Relaxed point defects in SrHfO3 (I4/mcm)

Each is one defect in a periodic cell, named by the atoms that it adds and removes. Nearby atoms may have rearranged, and its site needn't be the most stable one. Unless it was free, the lattice is the bulk crystal's, which may come from another functional.

One interstitial Zn atom (Hf12O36Sr12Zn, charge -3, atomic moments summing to 0.6 μB), loosely relaxed in r2SCAN:
61
Lattice="2.8712 -8.6136 -4.1476 8.6136 -2.8712 4.1476 -2.8712 -8.6136 4.1476" pbc="T T T"
Sr 2.731 -11.492 -2.071
O 2.941 -8.682 -2.065
O 1.707 -16.081 -0.071
O 6.887 -13.141 -0.105
Hf 5.793 -11.399 -0.074
O 1.705 -10.356 -0.052
O 1.182 -7.454 -0.068
O 1.719 -4.577 -0.051
O 1.139 -1.749 -0.058
Hf 2.873 -14.354 -0.005
O 1.191 -13.206 -0.039
O 7.449 -10.27 -0.004
O 4.606 -9.73 0.046
Hf 2.839 -8.67 0.031
O 6.991 -7.364 0.001
O 4.025 -6.902 0.039
O 4.038 -12.624 0.06
Hf 11.437 -11.565 0.061
Hf 5.707 -5.733 0.062
Sr 5.328 -13.888 1.905
Sr 8.604 -11.532 2.039
O 2.607 -8.747 2.049
Sr 5.931 -8.737 1.963
Sr 2.848 -5.748 2.043
O 5.906 -5.538 2.041
O 5.57 -17.505 2.083
Sr 3.014 -17.212 2.06
Zn 7.169 -15.799 2.067
O 2.797 -14.357 2.072
Sr 0.028 -14.342 2.093
O 8.8 -14.065 2.053
Sr 2.763 -11.363 2.079
O 5.828 -11.432 2.059
O 0.264 -11.346 2.085
O 8.449 -8.813 2.096
Sr 0.108 -8.733 2.052
O 0.078 -5.734 2.065
O 2.803 -2.801 2.053
Sr 8.426 -5.614 2.175
O 4.425 -7.31 3.148
Hf 5.922 -17.056 4.122
Hf 8.445 -14.495 4.102
O 4.495 -13.094 4.062
Hf 5.743 -11.481 4.141
Hf 0.034 -11.423 4.103
O 4.104 -10.24 4.071
Hf 8.651 -8.617 4.076
O 7.365 -6.988 4.136
O 6.91 -4.078 4.133
O 7.472 -18.437 4.246
O 7.38 -12.727 4.207
O 1.69 -12.639 4.202
O 6.993 -9.871 4.224
O 1.168 -9.736 4.191
Hf 3.038 -8.473 4.173
O 1.683 -6.887 4.176
Hf 5.563 -5.911 4.169
O 7.061 -15.653 5.135
O 5.661 -11.529 6.223
Sr 2.885 -11.433 6.243
Sr 6.162 -9.073 6.381

One interstitial Zn atom (Hf12O36Sr12Zn, charge -1, atomic moments summing to 0.6 μB), loosely relaxed in r2SCAN:
61
Lattice="2.8712 -8.6136 -4.1476 8.6136 -2.8712 4.1476 -2.8712 -8.6136 4.1476" pbc="T T T"
O 2.885 -8.755 -2.099
Sr 2.843 -11.478 -2.024
O 1.713 -16.066 -0.055
O 1.236 -13.176 -0.103
O 6.92 -13.156 -0.083
Hf 5.809 -11.383 -0.068
O 1.16 -7.467 -0.086
O 6.964 -7.386 -0.082
O 3.986 -6.897 -0.069
O 1.733 -4.6 -0.06
O 1.142 -1.749 -0.068
Hf 2.89 -14.363 -0.038
O 4.073 -12.635 0.017
O 7.48 -10.281 -0.011
O 4.6 -9.728 0.018
Hf 2.847 -8.639 -0.023
Hf 5.679 -5.768 0.035
Hf -0.003 -0.045 0.011
O 1.666 -10.3 0.073
Sr 0.052 -8.748 1.941
O 5.591 -17.532 2.029
Sr 0.026 -14.301 2.026
O 8.93 -14.031 2.015
Sr 5.241 -13.811 1.962
Sr 8.593 -11.46 2.044
Sr 2.742 -11.439 2.033
O 5.784 -11.407 2.047
O 0.103 -5.8 2.048
Sr 2.859 -5.737 2.042
O 2.835 -2.763 2.039
Sr 2.944 -17.218 2.063
Zn 7.073 -15.743 2.119
O 2.776 -14.285 2.068
O 0.224 -11.433 2.062
O 8.415 -8.759 2.069
Sr 5.817 -8.633 2.07
O 2.862 -8.495 2.067
O 5.685 -5.941 2.087
Sr 8.473 -5.652 2.132
O 6.923 -4.056 3.906
O 4.01 -10.331 4.03
Hf 5.872 -17.108 4.113
Hf 8.474 -14.479 4.063
O 7.356 -12.737 4.124
Hf -0.002 -11.476 4.082
Hf 5.729 -11.465 4.135
O 1.119 -9.727 4.064
Hf 2.848 -8.632 4.144
Hf 8.648 -8.612 4.061
O 7.468 -18.442 4.221
O 4.466 -13.118 4.22
O 6.958 -9.84 4.167
O 1.738 -6.874 4.23
O 7.461 -6.925 4.175
Hf 5.75 -5.72 4.182
O 1.685 -12.654 4.265
O 4.657 -7.53 4.309
O 7.038 -15.654 4.998
O 5.776 -11.464 6.196
Sr 2.877 -11.429 6.192
Sr 6.156 -8.993 6.308

One interstitial Zn atom (Hf12O36Sr12Zn, charge +1, atomic moments summing to 0.7 μB), loosely relaxed in r2SCAN:
61
Lattice="2.8712 -8.6136 -4.1476 8.6136 -2.8712 4.1476 -2.8712 -8.6136 4.1476" pbc="T T T"
O 2.814 -8.651 -2.117
Sr 2.929 -11.401 -2.038
O 6.923 -13.167 -0.054
O 7.463 -10.317 -0.063
Hf 2.871 -8.583 -0.051
O 4.012 -6.876 -0.12
O 1.703 -4.566 -0.108
O 1.717 -16.019 -0.001
Hf 2.92 -14.33 0.016
Hf 5.713 -11.443 0.033
O 4.584 -9.741 -0.015
Hf 8.579 -8.561 0.033
O 6.863 -7.48 -0.012
O 1.158 -7.433 -0.039
Hf 0.031 -5.741 -0.045
O 1.223 -13.111 0.051
O 4.031 -12.595 0.059
O 1.719 -10.285 0.07
O 1.145 -1.704 0.093
O 5.667 -17.131 2.045
Sr 0.045 -14.307 2.036
Sr 8.629 -11.475 2.007
Sr -0.012 -8.586 2.005
O 2.907 -8.446 2.033
Sr 2.794 -5.763 1.985
Sr 2.868 -17.238 2.056
O 2.945 -14.363 2.062
Sr 5.774 -14.319 2.068
O 8.683 -14.306 2.067
Sr 2.83 -11.5 2.07
O 5.797 -11.458 2.071
O -0.075 -11.392 2.058
Sr 5.715 -8.613 2.118
O 8.525 -8.602 2.059
O 5.672 -5.832 2.058
O 0.074 -5.669 2.07
Sr 8.602 -5.696 2.107
O 2.819 -2.908 2.056
Sr 5.273 -3.345 2.164
O 7.484 -12.597 4.005
O 4.047 -10.259 4
O 6.909 -4.038 4.024
O 7.482 -18.312 4.145
O 6.893 -15.477 4.149
Hf 2.873 -14.387 4.108
O 1.647 -12.686 4.078
Hf -0.041 -11.45 4.111
O 1.161 -9.746 4.094
Hf 2.841 -8.549 4.053
O 1.762 -6.831 4.115
Hf 5.745 -5.756 4.149
Hf 8.605 -14.286 4.155
O 4.561 -13.171 4.169
Hf 5.764 -11.482 4.155
O 6.909 -9.748 4.216
O 4.599 -7.452 4.239
O 7.449 -6.906 4.206
O 6.058 -11.707 6.206
Zn 4.14 -9.973 6.161
Sr 6.185 -8.222 6.159
Hf 5.754 -11.471 8.25

One interstitial Fe atom (FeHf12O36Sr12, charge +2, atomic moments summing to 1.9 μB), relaxed in r2SCAN:
61
Lattice="2.8712 -8.6136 -4.1476 8.6136 -2.8712 4.1476 -2.8712 -8.6136 4.1476" pbc="T T T"
Hf 2.879 -8.647 -4.116
Sr 2.917 -11.491 -2.085
O 2.975 -8.641 -2.076
O 1.714 -16.049 -0.078
O 7.487 -10.302 -0.062
O 1.171 -7.451 -0.06
O 1.155 -1.73 -0.057
Hf 2.886 -14.339 -0.005
O 1.173 -13.192 -0.046
O 6.912 -13.161 -0.044
Hf 0.052 -11.453 0.023
Hf 5.761 -11.421 -0.044
O 1.727 -10.315 -0.02
O 4.617 -9.722 0.045
Hf 2.893 -8.583 -0.017
Hf 8.62 -8.627 0.019
O 6.911 -7.446 -0.017
O 4.01 -6.867 -0.017
Hf 0.052 -5.705 -0.034
Hf 5.718 -5.749 0.022
O 1.76 -4.588 -0.007
Hf 2.875 -2.872 0.006
O 4.056 -12.629 0.073
Sr 5.343 -13.914 1.968
Sr 0.055 -8.635 2.043
O 8.665 -8.513 2.044
Sr 2.852 -17.188 2.076
O 5.857 -17.151 2.067
Fe 7.195 -15.773 2.07
Sr 0.044 -14.357 2.073
O 8.535 -14.394 2.069
O 2.83 -14.33 2.077
O 0.013 -11.519 2.056
Sr 8.583 -11.459 2.093
Sr 2.842 -11.433 2.095
O 5.778 -11.443 2.065
Sr 5.764 -8.602 2.09
O 2.889 -8.541 2.081
O 5.706 -5.821 2.091
O 0.071 -5.733 2.06
Sr 2.855 -5.711 2.059
O 2.785 -2.826 2.064
O 6.893 -15.472 3.926
Hf 5.758 -11.468 4.142
O 4.048 -10.291 4.114
O 6.977 -9.796 4.103
Hf 2.849 -8.612 4.113
Hf 5.763 -5.698 4.115
O 7.472 -18.391 4.185
O 4.535 -13.14 4.185
O 1.728 -12.618 4.198
O 7.467 -12.645 4.167
O 1.176 -9.754 4.166
O 1.726 -6.874 4.182
O 7.476 -6.876 4.151
O 6.896 -4.023 4.179
O 4.623 -7.466 4.362
Sr 5.75 -14.335 6.195
Sr 2.93 -11.478 6.183
O 5.744 -11.493 6.219
Sr 6.169 -9.023 6.317

One interstitial Fe atom (FeHf12O36Sr12, charge +4, atomic moments summing to 3.8 μB), relaxed in r2SCAN:
61
Lattice="2.8712 -8.6136 -4.1476 8.6136 -2.8712 4.1476 -2.8712 -8.6136 4.1476" pbc="T T T"
Hf 2.869 -8.646 -4.12
Sr 2.935 -11.512 -2.079
O 2.975 -8.633 -2.083
Sr 5.681 -8.581 -2.08
O 1.696 -16.055 -0.085
O 1.153 -13.196 -0.095
O 1.703 -10.323 -0.062
O 7.476 -10.317 -0.072
O 1.167 -7.455 -0.082
O 6.915 -7.449 -0.056
O 1.157 -1.723 -0.05
Hf 2.872 -14.353 -0.006
O 6.899 -13.195 -0.04
Hf 5.747 -11.447 -0.04
O 4.588 -9.756 0.038
Hf 2.882 -8.588 -0.03
O 4.006 -6.893 -0.008
Hf 5.698 -5.764 0.014
Hf 0.047 -5.715 -0.026
O 1.739 -4.587 -0.004
Hf 2.862 -2.892 0.018
O 4.048 -12.651 0.074
Hf 0.07 -11.445 0.065
Hf 8.575 -8.667 0.057
Sr 5.295 -13.914 1.983
Sr 0.024 -8.633 2.044
O 8.651 -8.483 2.041
O 5.94 -17.12 2.069
Fe 7.179 -15.789 2.068
O 8.417 -14.457 2.066
Sr 0.039 -14.371 2.083
O 2.79 -14.311 2.076
O 0.01 -11.548 2.06
Sr 2.848 -11.459 2.093
O 5.765 -11.461 2.064
Sr 8.554 -11.475 2.115
Sr 5.749 -8.643 2.075
O 2.864 -8.545 2.075
O 5.707 -5.869 2.095
O 0.083 -5.782 2.06
Sr 2.835 -5.723 2.053
O 2.768 -2.847 2.071
O 6.881 -15.493 3.831
Hf 5.744 -11.482 4.142
O 4.05 -10.275 4.112
O 6.983 -9.825 4.094
Hf 2.803 -8.648 4.071
Hf 5.783 -5.683 4.079
O 7.459 -18.382 4.175
O 4.504 -13.139 4.19
O 7.437 -12.689 4.172
O 1.707 -12.639 4.219
O 1.17 -9.77 4.198
O 1.721 -6.897 4.23
O 7.444 -6.902 4.193
O 6.882 -4.033 4.207
O 4.606 -7.471 4.452
Sr 5.738 -14.321 6.208
Sr 2.933 -11.489 6.168
O 5.722 -11.503 6.22
Sr 6.192 -9.049 6.301

One interstitial Fe atom (FeHf12O36Sr12, atomic moments summing to 2 μB), relaxed in r2SCAN:
61
Lattice="2.8712 -8.6136 -4.1476 8.6136 -2.8712 4.1476 -2.8712 -8.6136 4.1476" pbc="T T T"
Hf 2.857 -8.672 -4.1
Sr 2.862 -11.519 -2.097
O 3.03 -8.571 -2.067
O 1.718 -10.337 -0.153
O 1.698 -16.061 -0.106
O 6.913 -13.138 -0.066
Hf 5.76 -11.42 -0.059
O 7.452 -10.291 -0.133
O 1.167 -7.457 -0.054
O 1.72 -4.581 -0.142
O 1.143 -1.745 -0.052
Hf 2.873 -14.353 -0.005
O 1.189 -13.193 -0.014
O 4.601 -9.735 0.041
Hf 2.861 -8.625 -0.002
O 6.933 -7.419 -0.016
Hf 5.718 -5.738 0.036
O 4.047 -12.645 0.095
O 4.024 -6.898 0.13
Sr 5.365 -13.95 1.927
Sr 0.014 -14.361 2.043
Sr 5.821 -8.649 2.044
Sr 2.882 -17.188 2.086
O 5.823 -17.195 2.063
Fe 7.18 -15.793 2.051
O 2.793 -14.395 2.079
O 8.531 -14.385 2.073
Sr 8.57 -11.469 2.07
Sr 2.807 -11.418 2.065
O 5.821 -11.417 2.056
O 0.203 -11.342 2.078
O 2.672 -8.75 2.057
Sr 0.067 -8.675 2.07
O 8.473 -8.741 2.065
O 0.081 -5.697 2.058
Sr 2.859 -5.731 2.093
Sr 8.536 -5.7 2.093
O 5.882 -5.613 2.07
O 2.715 -2.908 2.056
O 4.506 -7.395 3.774
Hf 5.791 -17.19 4.144
O 4.537 -13.142 4.089
Hf 0.012 -11.468 4.137
Hf 5.743 -11.481 4.142
O 4.04 -10.308 4.113
Hf 2.892 -8.598 4.13
Hf 8.64 -8.612 4.099
O 1.685 -6.9 4.15
Hf 5.698 -5.773 4.139
O 7.446 -18.439 4.202
Hf 8.592 -14.368 4.153
O 7.445 -12.658 4.168
O 1.707 -12.635 4.19
O 6.95 -9.821 4.196
O 7.427 -6.931 4.152
O 1.152 -9.755 4.288
O 6.907 -4.059 4.269
O 6.982 -15.57 4.522
Sr 2.917 -11.494 6.214
O 5.667 -11.546 6.228
Sr 6.125 -9.015 6.36

One interstitial Fe atom (FeHf12O36Sr12, charge -2), loosely relaxed in r2SCAN:
61
Lattice="2.8712 -8.6136 -4.1476 8.6136 -2.8712 4.1476 -2.8712 -8.6136 4.1476" pbc="T T T"
Hf 2.875 -8.645 -4.103
Sr 2.82 -11.527 -2.072
O 2.972 -8.568 -2.07
Sr 2.906 -5.777 -2.052
O 1.658 -10.335 -0.171
O 7.42 -10.205 -0.216
O 1.726 -16.077 -0.082
O 6.943 -13.095 -0.078
Hf 5.792 -11.399 -0.068
O 1.733 -4.614 -0.094
Hf 2.896 -14.358 -0.013
O 4.582 -9.741 0.019
Hf 2.821 -8.672 -0.002
O 1.158 -7.462 -0.015
O 7.011 -7.351 0.019
Hf 5.725 -5.73 0.023
O 1.122 -1.751 -0.02
O 1.209 -13.188 0.061
O 4.061 -12.641 0.083
O 4.04 -6.93 0.109
Fe 7.231 -15.823 1.811
Sr 5.473 -14.007 1.933
O 5.787 -17.211 2.037
O 8.628 -14.369 2.041
Sr 8.593 -11.473 2.047
Sr 2.755 -11.445 1.995
O 5.861 -11.369 2.042
O 2.677 -8.772 2.047
Sr 0.052 -8.714 2.03
Sr 5.864 -8.642 2.001
O 2.732 -2.931 2.048
Sr 2.969 -17.196 2.14
O 2.83 -14.437 2.074
O 0.232 -11.244 2.091
O 8.416 -8.892 2.077
Sr 2.865 -5.71 2.066
O 0.051 -5.641 2.057
O 5.811 -5.634 2.053
Sr 8.449 -5.584 2.134
O 4.504 -7.399 3.856
Hf 5.953 -17.015 4.094
Hf 8.406 -14.535 4.088
O 4.508 -13.117 4.089
O 7.365 -12.733 4.129
O 1.688 -12.646 4.149
Hf -0.006 -11.462 4.1
Hf 5.732 -11.464 4.126
O 4.003 -10.344 4.072
Hf 2.887 -8.614 4.143
Hf 8.627 -8.614 4.067
O 1.695 -6.897 4.079
O 7.448 -6.918 4.078
O 7.46 -18.43 4.203
O 6.927 -9.814 4.241
Hf 5.696 -5.772 4.161
O 6.918 -4.037 4.191
O 1.125 -9.753 4.317
O 7.064 -15.665 5.146
O 5.683 -11.543 6.218
Sr 2.882 -11.447 6.22
Sr 6.083 -8.938 6.397

One interstitial Fe atom (FeHf12O36Sr12, charge -1, atomic moments summing to 1.1 μB), loosely relaxed in r2SCAN:
61
Lattice="2.8712 -8.6136 -4.1476 8.6136 -2.8712 4.1476 -2.8712 -8.6136 4.1476" pbc="T T T"
Hf 2.875 -8.656 -4.096
Sr 2.839 -11.535 -2.076
O 2.994 -8.565 -2.071
Sr 2.911 -5.778 -2.048
O 1.639 -10.334 -0.194
O 7.425 -10.199 -0.23
O 1.723 -16.071 -0.099
O 6.939 -13.108 -0.05
Hf 5.796 -11.396 -0.074
O 1.724 -4.602 -0.1
Hf 2.904 -14.358 -0.009
O 1.211 -13.191 0.044
O 4.575 -9.751 0.023
Hf 2.82 -8.671 -0.012
O 1.166 -7.454 -0.029
O 7.019 -7.347 0.009
Hf 5.718 -5.73 0.023
O 1.126 -1.75 -0.024
O 4.068 -12.645 0.095
O 4.047 -6.94 0.124
Fe 7.213 -15.812 1.851
O 5.85 -17.167 2.03
O 8.564 -14.439 2.036
Sr 5.421 -13.947 1.954
Sr 2.759 -11.443 1.997
O 5.859 -11.373 2.044
O 2.651 -8.783 2.043
Sr 0.042 -8.714 2.013
Sr 5.854 -8.646 2
O 2.731 -2.941 2.048
Sr 2.949 -17.192 2.141
O 2.831 -14.426 2.076
Sr 8.588 -11.469 2.054
O 0.239 -11.24 2.086
O 8.404 -8.887 2.071
O 0.058 -5.657 2.06
Sr 2.856 -5.701 2.063
O 5.825 -5.605 2.053
Sr 8.462 -5.591 2.131
O 4.506 -7.4 3.824
Hf 5.937 -17.039 4.121
Hf 8.43 -14.52 4.117
O 4.493 -13.1 4.089
O 7.351 -12.751 4.116
O 1.68 -12.652 4.144
Hf -0.004 -11.463 4.103
Hf 5.73 -11.458 4.129
O 4.015 -10.319 4.082
Hf 2.873 -8.615 4.104
Hf 8.631 -8.613 4.065
O 1.712 -6.886 4.111
O 7.432 -6.924 4.092
Hf 5.701 -5.764 4.124
O 7.463 -18.432 4.197
O 6.916 -4.05 4.216
O 1.141 -9.754 4.337
O 6.943 -9.826 4.254
O 7.07 -15.672 5.129
O 5.685 -11.535 6.221
Sr 2.888 -11.447 6.199
Sr 6.127 -8.986 6.41

One interstitial Fe atom (FeHf12O36Sr12, charge +1, atomic moments summing to 2.9 μB), loosely relaxed in r2SCAN:
61
Lattice="2.8712 -8.6136 -4.1476 8.6136 -2.8712 4.1476 -2.8712 -8.6136 4.1476" pbc="T T T"
Sr 2.89 -11.477 -2.065
O 2.928 -8.673 -2.083
O 1.72 -16.048 -0.061
O 1.179 -13.187 -0.068
O 1.175 -7.457 -0.066
Hf 2.885 -14.34 -0.006
O 6.9 -13.17 -0.044
Hf 0.029 -11.456 -0.005
Hf 5.764 -11.413 -0.029
O 7.482 -10.316 0.038
O 4.627 -9.713 0.03
Hf 2.897 -8.592 -0.006
O 6.898 -7.442 -0.026
O 4.004 -6.861 -0.032
Hf 0.06 -5.711 -0.046
Hf 5.709 -5.743 0.034
O 1.766 -4.593 0.012
O 1.145 -1.74 -0.043
Hf 0.007 -0.04 0.016
O 4.049 -12.631 0.052
O 1.734 -10.309 0.063
Sr 5.329 -13.92 1.975
Sr 0.065 -8.655 2.03
O 8.661 -8.508 2.048
O 5.689 -17.323 2.067
Sr 2.881 -17.203 2.053
Fe 7.194 -15.773 2.072
Sr 0.034 -14.338 2.062
O 2.828 -14.314 2.077
O 8.698 -14.221 2.069
O 0.015 -11.548 2.06
Sr 8.594 -11.477 2.082
Sr 2.834 -11.413 2.108
O 5.742 -11.441 2.072
Sr 5.766 -8.589 2.09
O 2.889 -8.515 2.077
O 0.074 -5.752 2.059
O 5.716 -5.824 2.088
Sr 2.865 -5.729 2.07
O 2.836 -2.786 2.071
O 6.873 -15.458 4.034
Hf 5.755 -17.233 4.14
Hf 0.002 -11.476 4.141
Hf 5.757 -11.469 4.141
O 4.05 -10.299 4.115
O 1.168 -9.758 4.077
O 6.975 -9.788 4.092
Hf 2.872 -8.609 4.141
Hf 5.758 -5.706 4.144
O 6.903 -4.009 4.089
O 7.483 -18.383 4.18
O 4.537 -13.15 4.193
O 1.724 -12.611 4.204
O 7.463 -12.639 4.169
O 1.721 -6.879 4.202
O 7.486 -6.882 4.162
O 4.644 -7.482 4.259
Sr 5.747 -14.349 6.194
Sr 2.918 -11.462 6.199
O 5.774 -11.496 6.21
Sr 6.183 -9.017 6.306

One interstitial Fe atom (FeHf12O36Sr12, charge +3, atomic moments summing to 2.9 μB), relaxed in r2SCAN:
61
Lattice="2.8712 -8.6136 -4.1476 8.6136 -2.8712 4.1476 -2.8712 -8.6136 4.1476" pbc="T T T"
Hf 2.882 -8.639 -4.112
Sr 2.945 -11.493 -2.089
O 2.993 -8.633 -2.076
Sr 5.696 -8.573 -2.07
O 1.709 -16.045 -0.082
O 1.172 -13.184 -0.065
O 6.918 -13.165 -0.054
O 1.725 -10.314 -0.05
O 7.489 -10.302 -0.087
O 1.173 -7.447 -0.068
O 1.161 -1.722 -0.066
Hf 2.886 -14.34 -0.005
Hf 5.759 -11.428 -0.048
Hf 2.898 -8.574 -0.027
O 6.926 -7.443 -0.042
O 4.018 -6.873 -0.013
Hf 0.051 -5.705 -0.023
Hf 5.719 -5.749 0.011
O 1.752 -4.582 -0.007
Hf 2.872 -2.88 0.016
O 4.061 -12.634 0.074
Hf 0.082 -11.437 0.058
O 4.611 -9.731 0.053
Hf 8.601 -8.653 0.052
Sr 5.334 -13.901 1.965
Sr 0.036 -8.621 2.043
O 8.659 -8.49 2.045
O 5.939 -17.111 2.068
Fe 7.193 -15.775 2.069
Sr 0.051 -14.361 2.08
O 8.447 -14.44 2.068
O 2.822 -14.316 2.075
O 0.014 -11.529 2.057
Sr 8.577 -11.454 2.112
Sr 2.862 -11.447 2.094
O 5.786 -11.442 2.063
Sr 5.762 -8.617 2.079
O 2.887 -8.535 2.08
O 5.718 -5.843 2.091
O 0.079 -5.749 2.062
Sr 2.849 -5.706 2.054
O 2.77 -2.827 2.064
O 6.908 -15.491 3.85
Hf 5.757 -11.468 4.142
O 4.055 -10.271 4.11
O 6.985 -9.804 4.103
Hf 2.818 -8.628 4.079
Hf 5.782 -5.672 4.083
O 7.467 -18.387 4.191
O 4.528 -13.132 4.184
O 7.459 -12.666 4.173
O 1.726 -12.62 4.206
O 1.177 -9.754 4.19
O 1.727 -6.882 4.202
O 7.459 -6.88 4.177
O 6.894 -4.022 4.212
O 4.606 -7.447 4.435
Sr 5.752 -14.321 6.205
Sr 2.938 -11.482 6.168
O 5.732 -11.494 6.221
Sr 6.179 -9.035 6.32
